Relaxed surfaces of Sr2SiO4 (Pnma)

Miller indices refer to the conventional cell with roughly a = 11.8 Å, b = 7.2 Å, c = 5.3 Å. A slab's termination, or an adsorbate's site, needn't be the most stable one. Unless it was free, the lattice is the bulk crystal's, which may come from another functional.

A (010) slab (64 O, 16 Si and 32 Sr atoms), relaxed in r2SCAN with the first 44 atoms held:
112
Lattice="10.5053 0 0 0 11.7967 0 0 0 29.886" pbc="T T F"
O 1.62 0.365 13.132
O 6.872 0.365 13.132
Sr 2.692 2.561 13.132
Sr 7.945 2.561 13.132
Si 0.364 4.737 13.132
Si 5.616 4.737 13.132
O 3.986 4.797 13.132
O 9.239 4.797 13.132
O 1.007 6.264 13.132
O 6.259 6.264 13.132
Sr 5.187 8.459 13.132
Sr 10.439 8.459 13.132
Si 2.263 10.636 13.132
Si 7.515 10.636 13.132
O 3.893 10.695 13.132
O 9.146 10.695 13.132
O 0.994 3.981 14.454
O 6.247 3.981 14.454
O 1.632 9.88 14.454
O 6.885 9.88 14.454
Sr 0 0 14.943
Sr 5.253 0 14.943
Sr 2.626 5.898 14.943
Sr 7.879 5.898 14.943
O 3.62 1.917 15.432
O 8.873 1.917 15.432
O 4.259 7.815 15.432
O 9.511 7.815 15.432
O 1.36 1.101 16.754
O 6.612 1.101 16.754
Si 2.99 1.161 16.754
Si 8.243 1.161 16.754
Sr 0.066 3.337 16.754
Sr 5.319 3.337 16.754
O 4.246 5.533 16.754
O 9.499 5.533 16.754
O 1.267 7 16.754
O 6.519 7 16.754
Si 4.889 7.059 16.754
Si 10.142 7.059 16.754
Sr 2.56 9.236 16.754
Sr 7.813 9.236 16.754
O 3.633 11.431 16.754
O 8.886 11.431 16.754
Sr 5.087 0.068 7.853
Sr 8.045 5.966 7.853
O 3.735 1.93 8.268
O 9.397 7.829 8.268
O 8.189 2.669 8.557
O 4.943 8.568 8.557
O 4.472 5.749 9.151
O 8.66 11.647 9.151
Si 8.02 1.32 9.492
O 9.622 5.601 9.541
Si 5.112 7.218 9.492
O 3.51 11.499 9.541
O 6.381 1.062 9.555
Si 2.976 1.294 9.584
Sr 5.325 3.406 9.608
O 6.75 6.96 9.555
Si 10.155 7.192 9.584
Sr 7.807 9.304 9.608
O 1.375 1.378 9.664
Sr 10.368 3.268 9.744
O 1.251 7.277 9.664
Sr 2.764 9.167 9.744
O 8.775 1.766 10.915
O 3.701 2.002 10.893
O 4.357 7.665 10.915
O 9.43 7.9 10.893
Sr 2.662 5.807 11.078
Sr 10.47 11.706 11.078
Sr 5.208 0.026 11.395
Sr 7.924 5.924 11.395
O 0.973 3.973 11.81
O 6.255 3.996 11.804
O 1.653 9.871 11.81
O 6.877 9.895 11.804
O 3.635 1.89 18.083
O 8.838 1.931 18.08
O 4.293 7.829 18.08
O 9.496 7.788 18.083
Sr 0.067 0.123 18.554
Sr 2.56 6.021 18.554
Sr 7.903 5.821 18.748
Sr 5.229 11.719 18.748
O 1.162 3.944 18.985
O 6.092 4.118 18.957
O 1.465 9.842 18.985
O 7.04 10.016 18.957
Sr 7.578 2.514 20.223
Sr 2.934 2.575 20.25
O 9.278 4.325 20.228
Sr 5.554 8.412 20.223
Sr 10.198 8.473 20.25
O 3.854 10.223 20.228
Si 0.365 4.503 20.316
Si 2.262 10.401 20.316
Si 5.425 4.702 20.375
O 3.792 5.053 20.358
Si 7.707 10.6 20.375
O 9.339 10.951 20.358
O 1.811 0.225 20.511
O 0.815 6.123 20.511
O 6.927 0.209 20.626
O 6.204 6.107 20.626
O 5.512 3.424 21.368
O 7.619 9.323 21.368
O 1.136 3.769 21.601
O 1.49 9.667 21.601
Sr 2.429 5.617 22.142
Sr 0.198 11.516 22.142

A (301) slab (64 O, 16 Si and 32 Sr atoms), relaxed in r2SCAN:
112
Lattice="7.243 0 0 0 19.6844 0 0 0 27.7468" pbc="T T F"
O 1.811 15.139 7.928
O 1.811 17.945 7.86
O 0.5 8.363 8.666
O 3.122 8.363 8.666
Sr 1.811 10.61 8.65
O 4.04 11.694 8.678
O 6.825 11.694 8.678
Si 1.811 16.59 8.695
Si 1.811 7.512 8.762
Sr 1.811 0.299 8.949
O 5.432 5.622 8.913
Sr 3.7 4.203 9.13
Sr 7.165 4.203 9.13
O 1.811 5.978 9.127
O 5.432 2.473 9.179
Sr 0.091 14.045 9.194
Sr 3.531 14.045 9.194
Sr 5.432 7.824 9.528
Si 5.432 11.636 9.544
O 1.811 2.637 9.745
O 0.46 16.503 9.711
O 3.161 16.503 9.711
Sr 5.432 17.702 9.729
O 4.115 0.159 9.878
O 6.749 0.159 9.878
Si 5.432 1.143 10.087
O 5.432 13.118 10.36
O 5.432 10.405 10.631
O 1.811 13.631 10.885
O 1.811 10.946 11.017
Si 1.811 3.042 11.349
O 0.497 4.009 11.592
O 3.124 4.009 11.592
O 5.432 1.516 11.704
O 4.092 7.383 11.764
O 6.773 7.383 11.764
Sr 1.811 16.04 11.829
Sr 1.811 6.169 11.898
Si 1.811 12.347 11.905
Sr 0 9.828 12.228
Sr 3.622 9.828 12.228
O 5.432 17.92 12.187
O 1.811 1.714 12.304
Sr 3.64 0.027 12.39
Sr 7.224 0.027 12.39
Sr 5.432 3.76 12.675
Si 5.432 7.344 12.724
Sr 5.432 13.389 12.782
O 0.487 12.283 12.875
O 3.134 12.283 12.875
O 4.111 15.623 12.89
O 6.753 15.623 12.89
O 1.811 18.174 13.026
Si 5.432 16.577 13.117
O 5.432 8.803 13.523
O 5.432 6.097 13.78
O 1.811 9.382 13.967
O 1.811 6.677 14.223
Si 1.811 18.587 14.63
O 5.432 16.99 14.721
O 4.109 3.196 14.872
O 6.756 3.196 14.872
O 0.49 19.541 14.856
O 3.132 19.541 14.856
Sr 1.811 2.09 14.965
Si 1.811 8.136 15.023
Sr 1.811 11.72 15.072
O 5.432 13.766 15.443
Sr 0.019 15.453 15.357
Sr 3.603 15.453 15.357
Sr 0 5.651 15.519
Sr 3.621 5.651 15.519
O 1.811 17.244 15.56
Si 5.432 3.132 15.842
Sr 5.432 9.311 15.849
Sr 5.432 19.124 15.917
O 0.47 8.096 15.983
O 3.152 8.096 15.983
O 1.811 13.963 16.043
O 4.119 11.47 16.155
O 6.746 11.47 16.155
Si 5.432 12.438 16.398
O 5.432 4.533 16.73
O 5.432 1.848 16.862
O 1.811 5.075 17.116
O 1.811 2.362 17.387
Si 1.811 14.336 17.66
O 0.494 15.32 17.869
O 3.128 15.32 17.869
O 5.432 12.843 18.001
Sr 1.811 17.462 18.018
O 4.082 18.661 18.036
O 6.783 18.661 18.036
Si 1.811 3.843 18.203
Sr 1.811 7.655 18.219
Sr 3.712 1.435 18.553
Sr 7.152 1.435 18.553
O 5.432 9.501 18.62
Sr 0.078 11.276 18.616
Sr 3.543 11.276 18.616
O 1.811 13.007 18.567
O 1.811 9.857 18.833
Sr 5.432 15.181 18.798
Si 5.432 7.968 18.985
O 0.418 3.786 19.069
O 3.203 3.786 19.069
Sr 5.432 4.869 19.096
O 4.121 7.116 19.081
O 6.743 7.116 19.081
Si 5.432 18.574 19.051
O 5.432 0.341 19.819
O 5.432 17.219 19.886

A (010) slab (32 O, 8 Si and 16 Sr atoms), relaxed in r2SCAN with the first 22 atoms held:
56
Lattice="5.2527 0 0 0 11.7967 0 0 0 29.397" pbc="T T F"
O 1.62 0.365 13.132
Sr 2.692 2.561 13.132
Si 0.364 4.737 13.132
O 3.986 4.797 13.132
O 1.007 6.264 13.132
Sr 5.187 8.459 13.132
Si 2.263 10.636 13.132
O 3.893 10.695 13.132
O 0.994 3.981 14.454
O 1.632 9.88 14.454
Sr 0 0 14.943
Sr 2.626 5.898 14.943
O 3.62 1.917 15.432
O 4.259 7.815 15.432
O 1.36 1.101 16.754
Si 2.99 1.161 16.754
Sr 0.066 3.337 16.754
O 4.246 5.533 16.754
O 1.267 7 16.754
Si 4.889 7.059 16.754
Sr 2.56 9.236 16.754
O 3.633 11.431 16.754
Sr 5.161 0.377 7.503
Sr 2.719 6.275 7.503
O 3.657 2.028 8.206
O 4.222 7.926 8.206
O 4.226 5.568 9.301
O 3.653 11.466 9.301
O 1.332 1.119 9.36
Si 2.97 1.186 9.434
O 1.295 7.017 9.36
Si 4.909 7.085 9.434
Sr 5.203 3.36 9.704
Sr 2.676 9.259 9.704
O 3.562 1.853 10.814
O 4.317 7.751 10.814
Sr 2.632 5.891 11.343
Sr 5.247 11.79 11.343
O 0.979 4.008 11.766
O 1.647 9.906 11.766
O 3.624 1.93 18.042
O 4.255 7.829 18.042
Sr 0.015 0.12 18.739
Sr 2.611 6.018 18.739
O 1.12 3.986 18.836
O 1.506 9.884 18.836
O 3.935 4.495 19.918
O 3.944 10.394 19.918
Si 0.271 4.557 20.147
Si 2.355 10.455 20.147
O 1.886 0.207 20.339
O 0.741 6.105 20.339
Sr 2.67 2.524 20.362
Sr 5.209 8.422 20.362
O 0.679 3.511 21.317
O 1.947 9.409 21.317

A (100) slab (16 O, 4 Si and 8 Sr atoms), relaxed in r2SCAN:
28
Lattice="5.2527 0 0 0 7.243 0 0 0 26.4205" pbc="T T F"
Sr 2.883 1.811 8.116
O 3.536 4.038 8.482
O 3.536 6.827 8.482
Si 2.998 5.432 9.187
O 1.398 5.432 9.414
O 1.532 1.811 9.933
Sr 0.017 3.688 10.318
Sr 0.017 7.176 10.318
O 3.698 5.432 10.706
O 3.854 1.811 11.271
Si 2.239 1.811 11.454
O 1.637 0.496 12.222
O 1.637 3.126 12.222
Sr 2.527 5.432 12.807
Sr 5.154 1.811 13.613
O 4.263 4.117 14.198
O 4.263 6.747 14.198
Si 4.865 5.432 14.966
O 1.228 5.432 15.149
O 1.072 1.811 15.715
Sr 2.644 0.067 16.102
Sr 2.644 3.555 16.102
O 4.158 5.432 16.488
O 4.024 1.811 17.007
Si 0.371 1.811 17.234
O 0.91 0.416 17.938
O 0.91 3.205 17.938
Sr 0.256 5.432 18.304

A (121) slab (64 O, 16 Si and 32 Sr atoms), relaxed in r2SCAN with the first 48 atoms held:
112
Lattice="12.7602 0 0 4.3245 12.1676 0 0 0 26.3364" pbc="T T F"
O 12.668 1.247 11.079
Sr 14.056 5.071 11.059
Sr 16.109 11.137 11.132
Si 7.92 6.47 11.238
O 8.45 8.039 11.258
O 15.044 8.789 11.296
Si 5.16 0.285 11.638
Sr 2.269 1.461 11.723
Sr 8.649 1.461 11.723
Sr 4.431 7.545 11.723
Sr 10.811 7.545 11.723
O 12.433 9.532 11.685
Si 12.138 2.637 11.807
O 9.19 5.558 11.761
O 6.578 6.301 12.15
O 13.172 7.051 12.187
Si 13.702 8.62 12.207
Sr 5.513 3.953 12.314
O 4.63 1.675 12.366
Sr 7.567 10.019 12.387
O 3.365 5.361 12.542
O 10.796 2.353 12.69
O 13.408 3.191 12.701
O 9.715 11.365 12.855
O 7.583 2.994 13.481
O 16.651 11.168 13.636
O 6.502 12.007 13.647
O 13.933 8.999 13.795
Sr 9.731 4.341 13.95
O 8.343 0.516 13.97
Sr 11.785 10.406 14.022
Si 3.596 5.74 14.129
O 4.125 7.309 14.149
O 10.72 8.058 14.186
Si 5.16 11.722 14.529
Sr 4.324 0.731 14.614
Sr 10.705 0.731 14.614
Sr 6.487 6.814 14.614
Sr 12.867 6.814 14.614
O 8.108 8.801 14.575
Si 7.814 1.907 14.698
O 4.865 4.828 14.652
O 2.254 5.571 15.041
O 8.848 6.32 15.078
Si 9.377 7.889 15.098
Sr 1.189 3.223 15.205
O 13.066 0.945 15.257
Sr 16.003 9.288 15.277
O 8.256 0.637 7.877
O 3.528 4.609 7.9
O 10.596 2.227 8.138
O 3.944 1.89 8.157
O 12.757 8.76 8.234
Sr 5.498 5.695 8.545
O 6.671 9.536 8.521
O 9.785 10.365 8.536
Sr 7.928 11.659 8.461
Sr 6.329 1.865 8.712
Sr 15.199 8.538 8.712
Si 9.378 1.368 8.787
Sr 12.806 2.192 8.835
Si 12.394 7.329 8.757
Sr 8.748 8.345 8.771
Si 3.599 3.326 8.878
O 4.066 10.315 8.899
O 13.624 6.401 9.01
O 10.92 6.91 9.148
O 4.701 7.806 9.258
Sr 11.938 10.85 9.332
Si 5.313 9.372 9.37
O 8.495 2.569 9.607
Sr 9.844 4.491 9.555
O 7.702 6.061 9.649
O 2.229 3.098 9.779
O 4.955 3.693 9.833
O 9.848 0.261 9.935
O 11.915 3.736 10.598
O 6.476 0.522 10.724
O 8.153 11.924 10.818
O 5.503 9.648 10.987
O 11.795 4.711 15.349
O 9.145 2.436 15.519
O 6.498 1.67 15.612
O 5.383 10.624 15.738
O 3.125 1.931 16.401
O 12.343 10.666 16.503
O 15.069 11.262 16.557
O 9.596 8.299 16.687
O 8.803 11.791 16.729
Sr 7.454 9.868 16.782
Sr 5.36 3.51 17.004
Si 11.984 4.987 16.966
O 12.597 6.553 17.078
O 6.377 7.45 17.189
O 3.674 7.958 17.326
O 13.232 4.045 17.437
Sr 0.168 -0.001 17.502
Si 3.595 0.824 17.55
Si 13.699 11.034 17.458
Sr 6.645 0.327 17.624
Sr 2.099 5.821 17.625
Sr 8.55 6.014 17.565
Si 4.904 7.03 17.579
O 7.513 3.994 17.8
O 10.627 4.824 17.816
Sr 11.8 8.664 17.791
Sr 9.369 2.7 17.875
O 4.541 5.599 18.102
O 9.03 0.302 18.179
O 6.702 12.133 18.198
O 13.77 9.751 18.436
O 4.717 1.555 18.459

A (210) slab (96 O, 24 Si and 48 Sr atoms), relaxed in r2SCAN with the first 60 atoms held:
168
Lattice="10.5053 0 0 0 18.6817 0 0 0 29.1209" pbc="T T F"
Sr 0 5.616 12.274
Sr 5.253 5.616 12.274
Sr 2.626 14.957 12.274
Sr 7.879 14.957 12.274
Sr 2.56 2.595 13.116
Sr 7.813 2.595 13.116
O 1.62 7.251 13.134
O 6.872 7.251 13.134
Sr 0.066 11.936 13.116
Sr 5.319 11.936 13.116
O 1.007 16.592 13.134
O 6.259 16.592 13.134
O 4.259 0.673 13.383
O 9.511 0.673 13.383
O 3.62 10.014 13.383
O 8.873 10.014 13.383
O 1.632 4.785 14.069
O 6.885 4.785 14.069
O 0.994 14.126 14.069
O 6.247 14.126 14.069
Si 2.263 6.287 14.317
O 3.893 6.325 14.271
Si 7.515 6.287 14.317
O 9.146 6.325 14.271
Si 0.364 15.628 14.317
Si 5.616 15.628 14.317
O 3.986 15.666 14.271
O 9.239 15.666 14.271
Sr 0 8.425 14.56
Sr 5.253 8.425 14.56
Sr 2.626 17.765 14.56
Sr 7.879 17.765 14.56
Si 4.889 1.221 14.804
Si 10.142 1.221 14.804
Si 2.99 10.562 14.804
Si 8.243 10.562 14.804
O 1.267 1.183 14.85
O 6.519 1.183 14.85
O 1.36 10.524 14.85
O 6.612 10.524 14.85
O 4.259 2.723 15.052
O 9.511 2.723 15.052
O 3.62 12.064 15.052
O 8.873 12.064 15.052
O 1.632 6.835 15.738
O 6.885 6.835 15.738
O 0.994 16.176 15.738
O 6.247 16.176 15.738
O 4.246 0.257 15.987
O 9.499 0.257 15.987
Sr 5.187 4.913 16.005
Sr 10.439 4.913 16.005
O 3.633 9.598 15.987
O 8.886 9.598 15.987
Sr 2.692 14.254 16.005
Sr 7.945 14.254 16.005
Sr 2.626 1.892 16.847
Sr 7.879 1.892 16.847
Sr 0 11.233 16.847
Sr 5.253 11.233 16.847
Sr 10.094 0.215 7.728
Sr 3.038 9.556 7.728
O 5.315 8.859 8.105
O 7.817 18.2 8.105
O 1.535 1.561 8.431
O 1.092 10.902 8.431
O 3.582 4.721 8.687
O 9.55 14.062 8.687
O 8.952 4.735 8.842
O 4.18 14.076 8.842
Sr 5.297 6.53 8.95
Sr 10.34 6.792 8.918
Sr 7.835 15.871 8.95
Sr 2.792 16.132 8.918
Sr 4.453 2.462 9.31
O 1.567 8.475 9.265
Sr 8.679 11.803 9.31
O 1.059 17.816 9.265
O 3.521 0.078 9.584
Si 7.671 0.269 9.582
Si 1.954 0.499 9.619
O 9.61 9.419 9.584
Si 5.461 9.61 9.582
Si 0.672 9.84 9.619
O 9.119 1.041 9.713
O 4.013 10.382 9.713
Sr 0.033 2.995 9.805
Sr 2.593 12.336 9.805
O 6.385 1.205 9.874
O 6.747 10.546 9.874
Si 2.91 5.02 10.151
O 1.272 5.134 10.152
Si 10.222 14.361 10.151
O 1.355 14.475 10.152
O 6.6 5.001 10.275
Si 8.218 5.018 10.274
O 6.531 14.342 10.275
Si 4.914 14.359 10.274
O 3.583 6.402 10.677
O 8.806 6.528 10.702
O 5.518 8.394 10.693
O 9.549 15.743 10.677
O 4.326 15.869 10.702
O 7.613 17.735 10.693
O 1.494 1.132 11.056
O 1.133 10.473 11.056
O 3.437 3.813 11.163
O 9.694 13.154 11.163
O 8.864 3.98 11.396
Sr 7.893 8.711 11.401
O 4.268 13.321 11.396
Sr 5.239 18.052 11.401
Sr 2.938 8.654 11.457
Sr 10.193 17.995 11.457
Sr 7.692 8.198 17.635
Sr 5.439 17.538 17.635
O 6.176 3.58 17.745
Sr 2.629 8.116 17.737
O 6.956 12.921 17.745
Sr 10.503 17.457 17.737
O 0.991 3.55 17.844
O 1.635 12.891 17.844
O 9.429 6.291 18.009
O 3.703 15.632 18.009
O 5.054 8.571 18.396
O 8.078 17.911 18.396
O 1.025 0.964 18.493
O 6.018 1.104 18.542
O 1.601 10.305 18.493
O 7.114 10.445 18.542
O 9.252 2.436 18.843
O 3.88 11.777 18.843
Si 0.375 2.441 18.902
Si 5.523 2.616 18.929
Si 2.251 11.782 18.902
Si 7.608 11.957 18.929
O 3.882 2.703 18.998
O 3.979 6.291 19.022
O 9.25 12.043 18.998
O 9.152 15.632 19.022
Sr 7.932 4.564 19.235
Sr 5.199 13.905 19.235
O 6.651 6.592 19.298
O 6.481 15.933 19.298
Si 9.997 6.865 19.446
O 1.095 7.012 19.431
Si 5.174 7.295 19.432
Si 3.134 16.206 19.446
O 1.532 16.353 19.431
Si 7.957 16.636 19.432
Sr 2.232 4.827 19.645
Sr 0.394 14.168 19.645
O 9.244 8.332 19.772
O 3.888 17.673 19.772
Sr 7.838 0.957 20.177
Sr 5.294 10.298 20.177
Sr 2.67 0.995 20.252
O 6.317 2.95 20.324
Sr 10.461 10.336 20.252
O 6.815 12.291 20.324
O 0.994 2.753 20.378
O 1.633 12.094 20.378
O 9.395 5.909 20.65
O 3.737 15.25 20.65
O 5.275 7.966 20.95
O 7.857 17.307 20.95
Sr 7.619 7.343 21.302
Sr 5.513 16.684 21.302
